Relaxed structures: P63/mmc Ru(10-11) on C2/c CaAl4O7(110)

6 cells of Ru(10-11) on 2 of CaAl4O7(110), with [1-543] along [1-12]; the film is strained by +4.0% and +0.5% in the plane and −1.5% along its normal. The learned potential PET-MAD placed the film on the substrate, for up to three pairs of terminations. DFT then relaxed up to 6 Å on each side of the interface, with the rest of the substrate held and the rest of the film rigid, and the same atoms of each slab alone.

The interface (Al48Ca12O84Ru72), relaxed in r2SCAN+rVV10:
216
Lattice="3.6019 7.5744 0 -7.2801 7.5744 0 0 0 46.08" pbc="T T F"
O -2.739 5.923 6.743
O 2.702 5.923 6.743
Al -1.3 5.222 7.224
Al -3.139 12.797 7.224
O -5.181 9.486 7.369
O 0.26 9.486 7.369
O -5.519 6.343 7.502
O -0.078 6.343 7.502
Ca -6.896 8.288 7.694
Ca -1.455 8.288 7.694
O -1.252 3.769 8.134
Al -3.895 6.052 8.055
Al 1.546 6.052 8.055
O -3.091 11.344 8.134
Al -4.713 10.549 8.582
Al 0.728 10.549 8.582
O -3.981 4.41 8.84
O 1.46 4.41 8.84
O -3.177 7.305 9.018
O 2.264 7.305 9.018
Al -0.067 3.699 9.499
Al -1.906 11.273 9.499
O 0.314 2.017 9.726
O -1.525 9.591 9.726
O -4.228 9.95 10.183
O 1.213 9.95 10.183
Al -3.673 8.286 10.354
Al 1.768 8.286 10.354
O -0.59 4.668 10.814
O -2.43 12.242 10.814
O -5.245 7.552 10.897
O 0.196 7.552 10.897
Al -6.395 8.873 11.221
Al -0.954 8.873 11.221
Al -5.348 5.973 11.727
Al 0.094 5.973 11.727
O -2.531 8.138 11.728
O 2.91 8.138 11.728
Ca -2.318 3.783 12.141
Ca -4.157 11.357 12.141
O -3.737 5.653 12.321
O 1.704 5.653 12.321
O -5.885 9.847 12.543
O -0.444 9.847 12.543
Al -2.631 6.856 12.972
Al 2.81 6.856 12.972
O -1.017 6.198 13.076
O -2.856 13.772 13.076
O -0.899 3.363 13.972
O -2.738 10.937 13.972
Al 0.715 2.705 14.076
Al -1.124 10.28 14.076
O -3.311 7.289 14.506
O 2.13 7.289 14.506
O -3.619 3.908 14.728
O 1.822 3.908 14.728
Ca -5.038 5.778 14.907
Ca 0.402 5.778 14.907
O 0.608 1.424 15.323
Al -2.005 3.602 15.319
O -1.231 8.998 15.323
Al -3.845 11.176 15.319
Al -2.8 8.265 15.83
Al 2.642 8.265 15.83
O -3.952 9.589 16.142
O 1.489 9.589 16.142
O -1.325 4.92 16.214
O -3.165 12.494 16.214
Al -5.52 8.876 16.677
Al -0.079 8.876 16.677
O -5.039 7.202 16.882
O 0.402 7.202 16.882
O -2.318 7.543 17.354
O 3.123 7.543 17.354
Al -1.837 5.869 17.559
Al -3.676 13.443 17.559
O -6.031 9.825 18.022
O -0.59 9.825 18.022
O -3.405 5.156 18.094
O 2.036 5.156 18.094
Al -4.557 6.48 18.406
Al 0.884 6.48 18.406
O -0.684 5.747 18.913
Al -5.351 11.143 18.917
Al 0.09 11.143 18.917
O -2.524 13.321 18.913
Ca -0.479 1.393 19.329
Ca -2.318 8.967 19.329
O -1.898 3.262 19.508
O -3.737 10.837 19.508
O -4.046 7.456 19.73
O 1.395 7.456 19.73
Al -0.792 4.465 20.16
Al -2.631 12.04 20.16
O 0.822 3.808 20.264
O -1.017 11.382 20.264
O -6.34 8.547 21.159
O -0.899 8.547 21.159
Al -4.726 7.889 21.264
Al 0.715 7.889 21.264
O -1.471 4.899 21.693
O -3.311 12.473 21.693
O -3.619 9.092 21.915
O 1.822 9.092 21.915
Ca -3.199 3.388 22.095
Ca -5.038 10.962 22.095
O 0.647 6.546 22.434
Al -0.168 1.212 22.502
O -4.805 6.598 22.514
Al -2.004 8.801 22.505
Al -0.937 5.888 22.994
Al -2.784 13.446 23.011
O -2.075 7.219 23.333
O 3.345 7.194 23.316
O 0.485 2.564 23.363
O -1.348 10.13 23.404
Al 1.769 6.447 23.819
Al -3.64 6.492 23.869
O -4.95 12.398 24.147
O -3.135 4.853 24.163
O -0.403 5.205 24.509
O -2.307 12.732 24.54
Al -0.017 3.517 24.707
Al -1.846 11.062 24.765
O 1.159 7.48 25.041
O -4.148 7.427 25.218
O -1.584 2.857 25.309
O -3.38 10.331 25.416
Al -4.526 11.692 25.721
Al -2.71 4.189 25.758
Al 1.854 8.771 25.946
O 1.162 3.351 26.023
O -0.704 10.994 26.111
Al -3.567 8.724 26.2
O -0.117 0.813 26.376
Ca -6.016 6.618 26.372
Ca -0.504 6.655 26.419
O -1.979 8.437 26.887
O -2.078 5.135 27.088
O -3.993 12.571 27.147
Al 0.827 2.055 27.185
O 0.602 8.879 27.152
O -4.9 8.762 27.342
Al -0.931 9.803 27.422
Ru 1.902 4.163 29.068
Ru -1.768 7.841 29.13
Ru -2.991 12.875 29.065
Ru -0.435 2.779 29.21
Ru -1.809 5.131 29.211
Ru -4.108 6.538 29.17
Ru 0.797 9.114 29.189
Ru 0.628 6.47 29.44
Ru 3.013 7.729 29.399
Ru -5.354 8.939 29.436
Ru -0.681 11.532 29.393
Ru -2.984 10.248 29.453
Ru -2.268 3.249 31.022
Ru 0.142 4.487 31.004
Ru 2.618 5.708 31.04
Ru -5.86 6.945 31.01
Ru -1.032 9.473 31.02
Ru -3.43 8.227 31.061
Ru -4.774 10.617 31.346
Ru 0.149 1.724 31.381
Ru -3.506 5.566 31.389
Ru -1.129 6.8 31.356
Ru 1.314 8.064 31.412
Ru -2.362 11.864 31.352
Ru -1.602 4.864 33.086
Ru 0.826 6.098 33.077
Ru 3.235 7.379 33.085
Ru -5.229 8.656 33.076
Ru -2.827 9.897 33.085
Ru -0.405 11.175 33.062
Ru -1.685 2.191 33.414
Ru 0.731 3.449 33.401
Ru -5.326 5.975 33.407
Ru -2.905 7.234 33.418
Ru -0.5 8.504 33.409
Ru -4.129 12.288 33.416
Ru 0.273 1.468 35.068
Ru -3.367 5.255 35.068
Ru -0.953 6.518 35.068
Ru 1.461 7.78 35.068
Ru -4.593 10.305 35.068
Ru -2.179 11.567 35.068
Ru -1.043 3.857 35.407
Ru 1.371 5.119 35.407
Ru -4.683 7.644 35.407
Ru -2.269 8.906 35.407
Ru 0.145 10.169 35.407
Ru -3.495 13.956 35.407
Ru -1.508 1.89 37.122
Ru 0.906 3.153 37.122
Ru -5.148 5.677 37.122
Ru -2.734 6.94 37.122
Ru -0.32 8.202 37.122
Ru -3.96 11.989 37.122
Ru -2.825 4.274 37.449
Ru -0.411 5.536 37.449
Ru 2.003 6.799 37.449
Ru -6.465 8.061 37.449
Ru -4.051 9.323 37.449
Ru -1.637 10.586 37.449
Ru -0.819 3.483 39.061
Ru 1.595 4.745 39.061
Ru -4.459 7.27 39.061
Ru -2.045 8.533 39.061
Ru 0.369 9.795 39.061
Ru -3.271 13.582 39.061
Ru -2.178 5.924 39.354
Ru 0.236 7.186 39.354
Ru 2.65 8.449 39.354
Ru -5.818 9.711 39.354
Ru -3.404 10.973 39.354
Ru -0.99 12.236 39.354

The strained slab of P63/mmc Ru(10-11) alone (Ru72), relaxed in r2SCAN+rVV10:
72
Lattice="3.6019 7.5744 0 -7.2801 7.5744 0 0 0 24" pbc="T T F"
Ru -0.424 2.784 6.894
Ru -4.064 6.57 6.894
Ru -1.65 7.832 6.895
Ru 0.763 9.095 6.894
Ru -5.29 11.62 6.894
Ru -2.876 12.882 6.895
Ru -1.789 5.221 7.177
Ru 0.625 6.484 7.177
Ru 3.039 7.746 7.177
Ru -5.429 9.009 7.177
Ru -3.015 10.271 7.177
Ru -0.601 11.533 7.177
Ru -2.199 3.181 8.783
Ru 0.215 4.443 8.783
Ru 2.629 5.706 8.783
Ru -5.838 6.968 8.783
Ru -3.425 8.231 8.783
Ru -1.011 9.493 8.783
Ru 0.122 1.782 9.116
Ru -3.518 5.569 9.116
Ru -1.104 6.832 9.116
Ru 1.31 8.094 9.116
Ru -4.745 10.619 9.116
Ru -2.33 11.881 9.116
Ru -1.572 4.862 10.831
Ru 0.843 6.125 10.831
Ru 3.256 7.387 10.831
Ru -5.212 8.649 10.831
Ru -2.798 9.912 10.831
Ru -0.384 11.174 10.831
Ru -1.662 2.192 11.175
Ru 0.752 3.454 11.175
Ru -5.302 5.979 11.175
Ru -2.888 7.241 11.175
Ru -0.474 8.504 11.175
Ru -4.114 12.291 11.175
Ru 0.295 1.472 12.823
Ru -3.345 5.26 12.823
Ru -0.931 6.522 12.823
Ru 1.483 7.784 12.823
Ru -4.571 10.309 12.823
Ru -2.157 11.572 12.823
Ru -1.021 3.861 13.163
Ru 1.393 5.123 13.163
Ru -4.66 7.648 13.163
Ru -2.246 8.911 13.163
Ru 0.167 10.173 13.163
Ru -3.473 13.96 13.163
Ru -1.486 1.895 14.878
Ru 0.928 3.157 14.878
Ru -5.126 5.682 14.878
Ru -2.712 6.944 14.878
Ru -0.298 8.207 14.878
Ru -3.938 11.994 14.878
Ru -2.803 4.278 15.204
Ru -0.389 5.54 15.204
Ru 2.025 6.803 15.204
Ru -6.443 8.065 15.204
Ru -4.029 9.328 15.204
Ru -1.615 10.59 15.204
Ru -0.797 3.487 16.817
Ru 1.617 4.75 16.817
Ru -4.437 7.275 16.817
Ru -2.023 8.537 16.817
Ru 0.391 9.799 16.817
Ru -3.249 13.587 16.817
Ru -2.156 5.928 17.109
Ru 0.258 7.191 17.109
Ru 2.672 8.453 17.109
Ru -5.796 9.716 17.109
Ru -3.382 10.978 17.109
Ru -0.968 12.24 17.109
